Relaxed structures: amorphous SiO2/HfO2 with an oxide layer of 75% Ge and 25% Eu

Each slab has the added oxide between SiO2 below and HfO2 above. Learned potentials melted, quenched and relaxed it. DFT then relaxed only its middle, for up to 12 steps.

A slab (Eu2Ge6Hf24O111Si24), relaxed in r2SCAN:
167
Lattice="10.5 0 0 0 10.5 0 0 0 29" pbc="T T F"
O 6.88 1.986 5.147
O 9.453 3.037 5.137
O 0.9 5.006 5.24
O 8.8 5.603 5.361
O 7.811 8.13 5.382
O 8.746 0.333 5.52
O 3.539 5.602 5.538
O 6.226 5.941 5.64
Si 8.409 1.913 5.723
O 4.389 0.881 5.799
O 4.967 3.49 5.846
Si 9.922 4.499 5.757
O 1.839 7.519 5.751
Si 2.026 5.938 6.004
Si 7.684 6.596 5.983
Si 5.539 1.998 6.07
O 10.185 8.838 6.069
Si 8.664 9.329 6.13
O 2.057 10.131 6.051
Si 4.941 5.082 6.157
Si 1.22 8.806 6.494
Si 3.386 0.126 6.841
O 8.416 2.32 7.294
O 10.035 4.465 7.386
O 3.985 9.291 7.527
O 5.978 1.661 7.616
O 1.813 5.718 7.605
O 7.998 6.759 7.598
O 8.048 9.364 7.65
O 4.933 5.23 7.76
O 3.024 1.074 8.084
O 1.264 8.725 8.115
O 1.68 3.224 8.183
Si 0.859 4.606 8.3
O 5.887 7.891 8.309
Si 7.259 2.281 8.409
Si 7.469 8.053 8.45
Si 4.512 8.521 8.828
Si 2.839 2.409 8.923
O 6.77 3.711 9.002
Si 5.294 4.384 9.077
O 4.206 3.199 9.156
O 10.12 10.345 9.286
O 3.562 7.32 9.381
O 7.852 1.384 9.594
Si 0.761 9.204 9.602
O 0.535 4.916 9.869
O 7.823 8.197 10.012
O 4.863 9.471 10.093
Si 9.172 0.738 10.249
O 5.152 5.383 10.335
O 2.29 2.15 10.399
O 1.991 9.966 10.409
Si 3.941 6.41 10.69
O 0.241 8.134 10.689
O 10.121 1.909 10.86
O 2.703 5.519 11.173
Si 1.086 2.204 11.424
Si 1.15 5.141 11.382
Si 7.922 8.867 11.498
O 8.614 10.334 11.451
Si 4.907 9.008 11.659
O 4.411 7.465 11.821
Si 2.232 10.116 12.005
O 1.052 3.66 12.147
O 6.44 9.074 12.152
O 0.415 6.229 12.293
Si 0.041 7.827 12.441
O 8.89 8 12.433
O 3.803 9.974 12.384
O 1.6 1.085 12.527
O 1.346 9.002 12.796
O 10.496 7.856 14.256
O 2.316 4.853 14.377
Eu 1.734 2.729 14.671
O 2.931 0.747 14.954
O 4.144 7.243 15.071
O 0.169 1.001 15.246
O 5.048 4.725 15.252
Ge 3.5 5.634 15.304
Eu 1.37 9.526 15.282
O 8.273 9.372 15.549
Ge 9.279 7.955 15.556
O 8.511 6.426 15.764
O 5.226 1.925 15.874
O 9.997 3.514 16.24
O 5.453 9.879 16.239
Ge 4.082 0.548 16.284
Ge 5.504 3.537 16.437
Ge 9.875 1.782 16.573
O 2.389 2.844 16.683
O 3.067 9.313 16.675
Hf 4.571 8.101 16.84
O 7.209 3.83 16.884
O 10.444 8.407 16.872
Hf 8.938 5 17.046
O 8.27 1.382 17.104
O 3.081 6.005 17.081
Hf 7.332 9.992 17.193
O 6.6 8.145 17.581
O 0.136 5.909 17.799
O 3.658 0.909 18.003
O 0.339 1.21 18.017
O 4.923 3.814 18.083
Ge 1.885 5.839 18.411
O 6.247 0.763 18.468
Hf 2.138 2.203 18.471
Hf 7.236 2.519 18.749
O 8.834 9.619 18.731
O 1.537 4.093 18.837
O 1.75 7.614 18.828
O 8.688 4.105 18.893
O 4.6 7.676 18.853
Hf 10.126 7.91 18.903
O 8.432 6.876 18.951
Hf 6.581 7.587 19.535
Hf 4.693 0.666 19.84
Hf 9.943 0.528 19.853
O 3.155 5.743 19.854
O 8.489 1.781 19.952
O 3.446 2.406 20.018
Hf 4.481 4.248 19.964
Hf 10.302 4.175 19.982
Hf 3.205 7.88 20.244
O 3.297 9.798 20.162
O 0.641 2.29 20.328
O 5.953 2.56 20.342
O 0.427 9.318 20.313
O 5.95 5.805 20.355
O 0.413 5.968 20.419
O 6.066 9.355 20.4
O 4.63 0.656 22.001
O 9.879 0.654 21.997
O 9.878 4.149 21.993
O 4.629 4.154 22.001
O 4.629 7.654 22
O 9.877 7.652 21.993
O 1.909 0.653 22.192
O 7.159 0.658 22.195
O 1.909 4.155 22.188
O 7.157 4.156 22.195
O 1.908 7.653 22.193
O 7.158 7.657 22.2
Hf 0.794 2.403 22.474
Hf 6.043 2.407 22.484
Hf 0.796 5.902 22.475
Hf 6.046 5.906 22.485
Hf 0.796 9.403 22.477
Hf 6.047 9.408 22.483
Hf 3.381 0.653 23.584
Hf 8.633 0.656 23.584
Hf 3.379 4.154 23.584
Hf 8.634 4.154 23.582
Hf 3.382 7.653 23.585
Hf 8.636 7.654 23.585
O 2.237 2.406 24
O 4.679 2.404 23.961
O 7.488 2.407 24.009
O 9.931 2.404 23.953
O 2.237 5.903 24.006
O 4.68 5.905 23.959
O 7.49 5.905 24.011
O 9.932 5.902 23.95
O 2.237 9.405 24.006
O 4.68 9.403 23.956
O 7.49 9.41 24.01
O 9.932 9.399 23.953

A slab (Eu2Ge6Hf24O111Si24), relaxed in r2SCAN:
167
Lattice="10.5 0 0 0 10.5 0 0 0 30" pbc="T T F"
O 8.882 0.385 5.416
O 0.942 1.291 5.51
O 3.593 0.827 5.644
O 0.524 9.231 5.639
O 6.196 0.616 5.729
O 0.556 6.672 5.871
Si 10.387 0.167 5.997
O 7.774 2.646 6.209
O 2.601 3.229 6.152
Si 7.65 1.052 6.262
Si 2.325 1.642 6.253
O 9.667 4.363 6.368
O 2.803 8.039 6.375
Si 1.197 8.036 6.492
Si 4.857 0.524 6.627
O 7.023 5.058 6.632
O 5.389 7.23 6.559
Si 0.125 5.529 6.937
Si 8.195 3.984 6.989
O 4.294 5.002 6.963
Si 5.708 5.776 7.22
Si 4.173 8.086 7.236
O 4.696 9.592 7.329
Si 2.924 4.26 7.367
O 10.269 0.291 7.607
O 1.544 5.079 7.597
O 7.701 0.554 7.814
O 2.305 1.253 7.856
O 4.858 1.587 7.885
O 9.619 6.216 8.031
O 0.794 8.129 8.089
O 8.791 8.791 8.511
Si 8.999 10.402 8.517
O 8.339 3.732 8.585
O 3.883 7.493 8.73
Si 3.509 1.893 8.762
O 3.242 3.494 8.772
O 5.988 5.991 8.808
Si 9.894 7.629 8.768
Si 4.833 6.642 9.779
O 9.184 0.503 9.985
Si 8.176 4.114 10.139
O 3.398 1.345 10.283
O 10.179 7.498 10.35
O 6.648 3.79 10.574
O 3.939 5.555 10.579
O 8.481 5.649 10.571
O 1.345 10.189 10.588
O 3.875 9.389 10.836
O 5.592 7.545 10.912
O 9.266 3.33 11.032
Si 2.826 0.062 11.099
Ge 10.332 0.263 11.245
Si 9.575 6.445 11.425
O 6.417 9.986 11.551
Si 5.193 8.919 11.651
Si 3.626 5.023 12.092
O 0.337 5.672 12.137
O 0.191 1.693 12.173
O 5.689 1.927 12.277
Ge 6.256 3.594 12.269
O 2.732 3.72 12.315
O 8.247 1.397 12.416
O 9.641 9.661 12.352
Si 6.783 0.742 12.512
Si 9.223 2.733 12.559
O 8.876 7.215 12.682
O 2.714 0.233 12.777
O 5.087 4.757 12.817
O 2.866 6.277 12.844
O 7.778 3.801 13.148
O 4.72 8.813 13.22
Si 1.316 6.378 13.251
Si 9.758 8.431 13.34
O 0.815 7.919 13.376
Eu 1.756 2.344 13.645
O 10.07 3.266 13.867
O 6.671 0.144 14.015
Ge 3.494 9.665 14.143
O 1.059 5.694 14.725
O 9.209 8.827 14.774
O 5.41 2.352 14.976
O 3.646 0.524 15.223
O 2.829 8.467 15.248
Ge 6.746 1.166 15.419
Eu 8.459 4.354 15.361
O 3.138 4.008 15.523
O 8.004 2.273 15.703
O 1.419 1.426 15.812
Si 4.708 3.474 15.918
O 7.577 6.563 15.948
O 5.811 4.604 16.133
Ge 1.728 4.958 16.151
Hf 8.07 8.407 16.286
O 0.284 3.939 16.529
O 6.833 10.159 16.497
Ge 0.375 2.183 16.976
Hf 3.053 0.832 17.142
O 4.639 6.896 17.174
Hf 3.129 8.032 17.17
O 4.368 2.561 17.255
O 1.951 6.146 17.449
O 4.305 9.66 17.359
O 9.563 1.305 17.602
Hf 6.363 5.964 17.589
O 9.441 8.191 17.616
O 8.19 4.67 17.719
O 1.859 9.864 17.91
O 1.754 2.337 18.147
O 6.864 8.087 18.134
O 6.813 1.252 18.37
Hf 5.951 9.941 18.402
O 5.601 4.648 18.88
Hf 5.523 2.712 18.982
O 4.311 0.967 19.224
Hf 8.684 1.108 19.394
O 2.928 7.948 19.416
Hf 8.836 4.471 19.538
Hf 8.843 8.178 19.486
Hf 1.809 6.218 19.648
O 0.323 4.885 19.672
O 9.94 10.024 19.688
O 9.933 2.637 19.805
Hf 1.372 9.533 19.8
O 2.89 4.46 19.854
O 7.856 6.309 19.922
O 7.455 9.799 19.9
O 7.419 2.919 19.953
Hf 1.397 2.957 20.017
O 0.359 7.665 19.952
O 1.899 0.972 20.391
O 5.001 2.752 20.993
O 5.032 9.692 20.971
O 5.051 6.289 21.104
Hf 3.804 0.908 21.35
O 8.477 1.054 21.547
Hf 4.069 4.55 21.636
O 8.466 4.512 21.608
O 2.581 6.325 21.624
O 8.458 8.104 21.599
O 2.595 9.529 21.62
O 2.631 2.861 21.711
Hf 4.115 7.993 21.693
Hf 6.99 2.766 21.928
Hf 6.989 6.27 21.928
Hf 6.99 9.767 21.931
O 6.101 4.517 22.546
O 6.1 1.017 22.553
O 0.075 2.757 22.584
O 0.074 6.263 22.587
O 6.099 8.017 22.555
O 0.074 9.761 22.596
Hf 9.512 1.015 23.301
Hf 9.513 4.516 23.288
Hf 9.512 8.015 23.296
O 3.152 1.013 23.474
Hf 1.826 2.762 23.521
O 3.154 4.517 23.473
Hf 1.827 6.264 23.523
O 3.156 8.015 23.484
Hf 1.827 9.761 23.526
O 8.298 2.765 23.647
O 8.296 6.259 23.643
O 8.295 9.761 23.654
O 0.786 1.016 24.37
O 0.787 4.51 24.36
O 0.785 8.01 24.368

A slab (Eu2Ge6Hf24O111Si24), relaxed in r2SCAN:
167
Lattice="10.5 0 0 0 10.5 0 0 0 29" pbc="T T F"
O 8.595 2.858 5.128
O 0.786 3.398 5.304
O 10.207 0.818 5.392
O 5.875 2.416 5.449
O 2.65 5.409 5.466
O 3.262 2.797 5.603
Si 10.053 2.413 5.73
O 3.583 8.041 5.676
O 1.741 9.798 5.668
O 4.184 0.282 5.888
Si 7.246 3.088 6.029
Si 2.167 3.931 6.007
Si 4.482 1.883 6.133
O 9.866 8.601 6.086
O 5.073 6.066 6.24
Si 0.245 10.005 6.202
O 7.181 4.684 6.312
Si 3.532 6.531 6.28
O 7.477 7.368 6.278
Si 3.209 9.513 6.264
Si 6.567 6.095 6.815
Si 8.673 8.107 7.11
O 10.048 2.59 7.34
O 7.49 2.323 7.438
O 2.063 4.099 7.642
O 4.572 2.184 7.722
O 2.935 6.519 7.801
O 0.291 10.341 7.793
O 3.147 9.309 7.866
O 8.343 9.506 7.905
Si 8.811 2.454 8.36
O 6.499 6.269 8.436
O 8.938 7.068 8.379
Si 2.335 5.307 8.713
O 8.549 4.127 8.812
Si 9.527 10.202 8.802
Si 8.129 5.737 9.011
O 4.953 0.087 9.238
Si 4.879 1.686 9.193
O 9.067 1.205 9.313
Si 3.809 9.457 9.376
O 0.947 5.681 9.537
O 6.251 2.281 9.8
O 3.472 4.931 9.775
O 3.671 2.303 10.098
O 9.711 9.41 10.183
O 2.556 10.01 10.238
O 4.569 8.341 10.369
O 8.769 5.946 10.506
Si 3.695 3.746 10.837
Si 10.387 6.008 10.76
Si 6.272 2.727 11.366
O 0.245 7.433 11.418
O 5.145 3.914 11.54
Si 10.163 8.931 11.671
O 7.718 3.151 11.771
Si 2.376 10.042 11.847
O 2.482 3.741 11.886
O 0.118 4.863 11.931
Si 4.597 8.148 12.027
O 5.631 1.459 12.209
O 0.83 9.934 12.165
O 2.991 0.889 12.497
O 4.583 6.584 12.493
O 3.172 8.793 12.474
Si 1.472 4.561 12.812
O 9.106 8.968 12.887
O 5.738 8.823 12.989
Si 4.381 1.291 13.197
Eu 9.085 3.093 13.384
O 2.128 5.885 13.408
O 9.743 1.158 13.819
O 4.069 2.665 14.001
O 0.873 3.657 13.999
Ge 3.728 6.246 13.998
O 7.287 0.107 14.112
Ge 8.986 10.167 14.225
O 4.685 0.214 14.391
Si 6.003 9.666 14.403
O 6.941 3.668 14.758
O 3.634 7.654 14.974
Ge 5.191 3.522 15.076
O 4.46 5.095 15.076
O 9.331 4.149 15.41
Ge 0.612 4.05 15.775
O 9.381 9.605 15.827
O 6.176 9.088 15.882
O 1.531 9.422 15.91
Ge 7.791 4.354 16.241
O 1.079 5.624 16.225
Eu 3.184 1.048 16.279
O 1.215 2.523 16.353
O 5.075 2.481 16.438
Ge 2.82 8.294 16.358
O 7.075 5.851 16.639
O 3.872 9.545 16.922
Hf 0.121 9.62 17.341
O 7.661 3.373 17.668
O 2.228 7.438 17.754
Hf 5.726 9.409 17.883
O 1.817 0.616 18.032
O 9.835 0.893 18.019
O 4.734 7.543 18.047
O 10.135 7.719 18.047
O 10.129 4.185 18.086
O 4.53 0.884 18.17
O 2.137 4.135 18.208
O 5.097 4.293 18.316
Hf 0.939 5.878 18.317
Hf 6.052 6.124 18.404
O 7.02 0.436 18.462
Hf 5.955 2.346 18.487
Hf 0.894 2.429 18.467
O 7.146 8.078 18.623
Hf 8.635 0.809 19.609
Hf 8.736 4.095 19.587
O 7.624 5.753 19.578
Hf 8.822 7.58 19.578
Hf 3.388 7.712 19.637
Hf 3.204 0.475 19.685
Hf 3.519 4.207 19.654
O 2.294 5.993 19.836
O 2.185 9.28 19.844
O 2.302 2.339 19.892
O 7.479 2.521 19.918
O 10.087 5.913 20.025
O 4.778 9.427 19.957
O 9.493 9.471 19.977
O 10.038 2.429 20.074
O 4.803 2.503 20.131
O 4.816 6.006 20.132
O 3.618 0.685 21.732
O 8.868 0.691 21.726
O 3.614 4.188 21.73
O 8.863 4.19 21.727
O 3.617 7.688 21.733
O 8.866 7.682 21.73
O 0.894 0.683 21.928
O 6.146 0.685 21.919
O 0.892 4.185 21.932
O 6.141 4.185 21.92
O 0.894 7.678 21.931
O 6.143 7.685 21.921
Hf 5.028 2.434 22.211
Hf 10.279 2.434 22.214
Hf 5.027 5.935 22.209
Hf 10.277 5.932 22.22
Hf 5.027 9.435 22.214
Hf 10.281 9.432 22.213
Hf 2.365 0.682 23.317
Hf 7.615 0.685 23.309
Hf 2.366 4.182 23.318
Hf 7.612 4.184 23.311
Hf 2.365 7.681 23.32
Hf 7.612 7.683 23.312
O 1.216 2.433 23.744
O 3.658 2.434 23.683
O 6.465 2.434 23.737
O 8.906 2.437 23.682
O 3.661 5.935 23.686
O 6.465 5.935 23.735
O 8.907 5.934 23.691
O 1.216 9.431 23.742
O 3.659 9.437 23.689
O 6.466 9.435 23.738
O 8.907 9.437 23.68
O 1.218 5.932 23.75

A slab (Eu2Ge6Hf24O111Si24), relaxed in r2SCAN:
167
Lattice="10.5 0 0 0 10.5 0 0 0 29" pbc="T T F"
O 2.804 2.815 5.2
O 8.186 3.61 5.181
O 5.684 2.677 5.347
O 4.209 0.537 5.41
O 9.304 6.249 5.437
O 0.268 4.088 5.521
O 7.726 0.898 5.565
O 0.856 7.983 5.622
Si 4.201 2.12 5.773
O 6.186 9.282 5.843
Si 7.235 2.443 5.855
Si 9.264 4.665 5.854
O 3.549 8.567 5.93
O 8.827 8.846 5.864
Si 1.425 3.113 6.091
Si 9.853 7.605 6.174
Si 4.667 9.713 6.231
Si 7.643 9.903 6.256
O 0.707 1.694 6.485
Si 2.077 8.446 6.606
O 1.689 9.894 7.21
O 4.124 2.274 7.378
O 8.797 4.752 7.409
O 7.365 2.613 7.478
O 1.978 3.761 7.476
Si 0.971 0.713 7.768
O 2.145 7.383 7.838
O 10.065 7.369 7.8
O 4.688 10.034 7.82
O 7.71 10.076 7.867
Si 2.926 2.761 8.345
Si 7.881 3.848 8.395
O 10.11 0.345 8.531
O 1.993 1.491 8.775
Si 0.854 7.152 8.803
O 6.789 4.79 9.037
Si 8.701 10.274 9.089
Si 4.686 9.907 9.434
O 8.905 3.237 9.466
O 0.557 5.718 9.53
O 3.606 3.564 9.709
O 8.626 8.862 9.895
O 4.235 0.853 10.033
O 0.77 8.261 10
O 6.128 9.526 10.013
O 8.051 0.877 10.079
O 3.716 8.819 10.201
O 6.685 7.024 10.334
Si 7.045 5.474 10.493
Si 8.881 2.127 10.627
Si 7.205 8.51 10.625
O 10.409 1.6 10.822
O 8.636 5.396 10.913
Si 10.296 5.39 10.955
Si 4.37 3.971 11.165
O 5.827 4.727 11.281
O 0.536 4.033 11.504
Si 3.799 1.224 11.552
Si 0.555 8.164 11.631
O 2.294 1.82 11.756
Si 0.839 2.469 11.791
Si 3.535 8.797 11.833
O 0.183 6.615 11.944
O 4.659 2.544 11.957
O 8.42 2.822 11.994
O 3.413 4.948 12.103
O 1.997 8.581 12.208
O 7.391 8.678 12.209
O 9.983 9.129 12.36
O 3.974 10.313 12.378
O 4.387 7.621 12.597
O 8.217 0.516 12.989
Si 8.541 9.425 13.069
O 0.255 2.138 13.318
Ge 3.802 6.124 13.396
Ge 8.882 2.027 13.543
O 2.54 6.858 14.363
O 8.28 3.263 14.565
O 8.385 9.052 14.607
O 4.699 5.274 14.652
O 1.811 10.315 14.704
Ge 0.946 1.258 14.879
O 10.389 6.646 14.971
O 9.69 1.036 15.243
O 7.507 6.381 15.21
O 1.883 2.526 15.537
Ge 1.465 6.583 15.746
Eu 3.623 9.462 15.732
Eu 3.979 3.088 15.767
O 4.66 0.98 15.876
Ge 9 6.639 16.037
Hf 5.881 6.069 16.247
O 5.315 8.013 16.153
Hf 8.373 10.123 16.267
Hf 8.061 3.292 16.479
O 7.307 1.424 16.648
O 6.241 4.055 16.57
O 1.737 8.108 16.649
O 1.646 5.139 16.689
O 9.155 5.027 16.874
O 9.172 8.228 16.894
O 6.921 9.692 17.609
O 9.716 2.712 17.695
Hf 5.563 1.043 17.806
O 4.289 2.712 17.903
O 9.574 10.412 17.903
O 4.48 6.517 17.977
O 7.125 6.588 17.977
O 4.31 9.854 17.977
Hf 0.399 8.586 18.201
Hf 0.274 4.556 18.274
O 10.391 6.634 18.338
Hf 5.751 8.157 18.354
O 1.424 0.033 18.561
Ge 0.113 1.394 18.612
O 1.334 2.683 18.905
O 1.98 4.964 19.346
O 6.714 1.01 19.434
O 1.998 8.139 19.393
Hf 3.255 6.451 19.546
Hf 8.602 6.711 19.473
Hf 3.226 3.186 19.563
Hf 3.077 9.91 19.607
Hf 8.102 10.17 19.611
O 7.172 8.345 19.801
O 9.514 4.92 19.891
O 9.675 8.461 19.923
O 3.941 1.246 19.969
O 4.445 8.295 20.014
O 9.67 1.085 20.06
O 4.383 4.771 20.077
O 3.167 3.045 21.658
O 8.418 3.053 21.661
O 8.421 6.55 21.663
O 3.173 6.551 21.657
O 8.422 10.05 21.662
O 3.171 10.057 21.661
O 5.696 3.048 21.855
O 0.446 3.051 21.857
O 0.448 6.549 21.851
O 5.699 6.551 21.858
O 0.448 10.05 21.859
O 5.7 10.051 21.852
Hf 4.581 1.299 22.145
Hf 9.834 1.3 22.145
Hf 4.585 4.799 22.141
Hf 9.832 4.8 22.146
Hf 4.586 8.302 22.143
Hf 9.834 8.299 22.146
Hf 1.919 3.049 23.245
Hf 7.167 3.049 23.245
Hf 1.92 6.548 23.24
Hf 7.171 6.549 23.248
Hf 1.92 10.05 23.247
Hf 7.169 10.05 23.245
O 3.213 1.301 23.621
O 8.461 1.302 23.616
O 3.214 4.799 23.611
O 8.464 4.801 23.621
O 3.214 8.302 23.613
O 8.464 8.3 23.619
O 0.771 1.3 23.673
O 6.02 1.299 23.672
O 0.773 4.802 23.671
O 6.022 4.8 23.67
O 0.773 8.297 23.672
O 6.023 8.303 23.673

A slab (Eu2Ge6Hf24O111Si24), relaxed in r2SCAN:
167
Lattice="10.5 0 0 0 10.5 0 0 0 29" pbc="T T F"
O 7.322 1.73 5.214
O 6.641 9.567 5.294
O 9.236 10.458 5.323
O 0.609 8.67 5.439
O 7.77 4.581 5.532
O 7.495 7.1 5.48
O 1.306 0.767 5.683
O 10.034 6.24 5.746
Si 7.697 0.242 5.767
O 2.22 6.694 5.94
O 4.83 7.526 5.882
Si 6.352 8.117 6.026
Si 0.179 10.134 5.978
Si 7.357 3.101 6.121
Si 8.454 5.959 6.122
O 3.028 2.708 6.153
O 4.219 4.967 6.242
Si 0.727 7.261 6.24
Si 3.73 6.478 6.506
O 5.844 3.1 6.738
Si 1.938 1.7 6.855
Si 4.263 3.494 6.909
O 8.655 2.882 7.049
O 7.672 0.173 7.401
O 6.643 8.289 7.609
O 0.143 10.117 7.608
O 0.671 2.4 7.656
O 8.443 6.073 7.755
O 0.541 7.594 7.84
O 2.887 0.908 7.941
O 3.634 6.554 8.104
Si 9.725 2.888 8.237
Si 7.491 9.409 8.41
O 3.903 3.24 8.501
Si 0.024 8.908 8.688
O 10.012 4.357 8.871
O 8.91 8.849 8.998
Si 3.334 1.822 9.205
Si 8.869 5.449 9.215
O 9.691 1.924 9.559
O 6.634 10.026 9.638
Si 3.261 6.561 9.672
O 7.575 4.723 9.893
O 1.058 9.218 9.868
O 4.528 1.126 10.034
O 1.984 1.832 10.114
O 6.939 2.18 10.12
O 1.7 6.475 10.087
O 4.056 5.267 10.19
O 9.595 6.413 10.311
Si 6.079 0.845 10.394
Si 0.422 1.838 10.643
O 3.859 7.787 10.614
Si 7.126 3.568 10.973
Si 0.477 6.572 11.17
O 10.496 0.536 11.536
O 0.455 3.144 11.564
O 5.64 3.816 11.612
Ge 0.884 9.547 11.597
Si 4.328 4.707 11.666
O 6.167 8.079 11.892
O 6.197 0.472 11.994
Si 4.609 7.608 12.037
O 0.327 7.957 12.036
O 8.147 3.437 12.186
O 3.009 3.934 12.154
O 0.825 5.51 12.338
Si 1.422 4.008 12.505
O 4.591 6.058 12.582
O 2.239 9.985 12.588
Ge 6.707 9.51 12.738
O 4.08 8.352 13.37
O 8.321 9.278 13.476
O 7.263 5.544 13.919
O 1.316 3.458 13.996
Hf 8.098 3.77 14.142
Ge 2.934 9.49 14.137
O 9.038 1.926 14.417
O 6.101 9.356 14.453
O 0.417 9.914 14.911
O 6.443 2.966 14.997
Eu 5.89 6.603 14.979
Si 7.651 9.224 15.002
O 3.276 0.317 15.166
O 9.695 4.364 15.316
O 2.373 8.153 15.294
Si 0.706 3.829 15.449
Hf 9.95 0.936 15.676
O 4.615 5.02 15.912
O 7.612 7.906 15.966
O 8.264 10.274 16.029
O 1.758 4.848 16.127
Ge 1.026 8.851 16.16
O 0.826 2.361 16.278
Ge 5.811 3.723 16.415
O 7.076 5.057 16.723
O 10.339 8.111 17.142
Eu 2.952 1.336 17.153
Hf 3.102 5.16 17.482
O 1.782 9.809 17.49
O 4.352 3.284 17.604
O 6.676 2.659 17.733
O 9.75 0.303 17.807
Hf 8.428 8.637 17.774
O 4.418 6.871 17.894
O 4.297 10.139 18.002
Ge 8.224 4.934 18.073
O 9.126 6.416 18.13
O 9.215 3.418 18.189
O 1.93 6.747 18.192
Hf 3.165 8.452 18.442
O 7.247 10.231 18.402
Hf 8.183 1.537 18.551
O 1.986 4.078 18.715
O 7.018 7.767 18.833
O 1.583 1.465 19.098
Hf 0.261 6.921 19.317
O 6.954 4.894 19.363
Hf 0.531 10.338 19.385
Hf 0.451 3.245 19.46
Hf 5.529 3.188 19.453
Hf 5.668 6.607 19.478
Hf 5.59 10.407 19.493
O 9.592 8.619 19.715
O 1.7 8.678 19.782
O 4.389 1.546 19.894
O 4.441 4.936 19.89
O 9.665 1.513 19.992
O 6.878 1.637 20.001
O 10.133 5.08 20
O 4.563 8.511 19.959
O 0.363 3.287 21.57
O 5.612 3.292 21.563
O 0.365 6.792 21.569
O 5.613 6.788 21.561
O 0.365 10.289 21.573
O 5.614 10.289 21.563
O 3.082 3.29 21.755
O 8.337 3.291 21.763
O 3.087 6.79 21.763
O 8.335 6.793 21.757
O 3.086 10.292 21.756
O 8.339 10.29 21.763
Hf 4.202 1.542 22.042
Hf 4.2 5.039 22.044
Hf 9.45 5.043 22.048
Hf 4.203 8.542 22.042
Hf 9.454 1.541 22.055
Hf 9.454 8.54 22.053
Hf 6.863 3.29 23.149
Hf 6.863 6.789 23.148
Hf 6.866 10.288 23.149
Hf 1.616 3.288 23.152
Hf 1.616 6.79 23.153
Hf 1.621 10.289 23.154
O 0.322 1.541 23.53
O 5.57 1.542 23.516
O 0.318 5.044 23.521
O 5.566 5.04 23.52
O 0.324 8.539 23.528
O 5.571 8.541 23.517
O 2.766 1.54 23.572
O 8.011 1.54 23.576
O 2.761 5.036 23.573
O 8.008 5.042 23.572
O 2.767 8.543 23.572
O 8.012 8.538 23.576
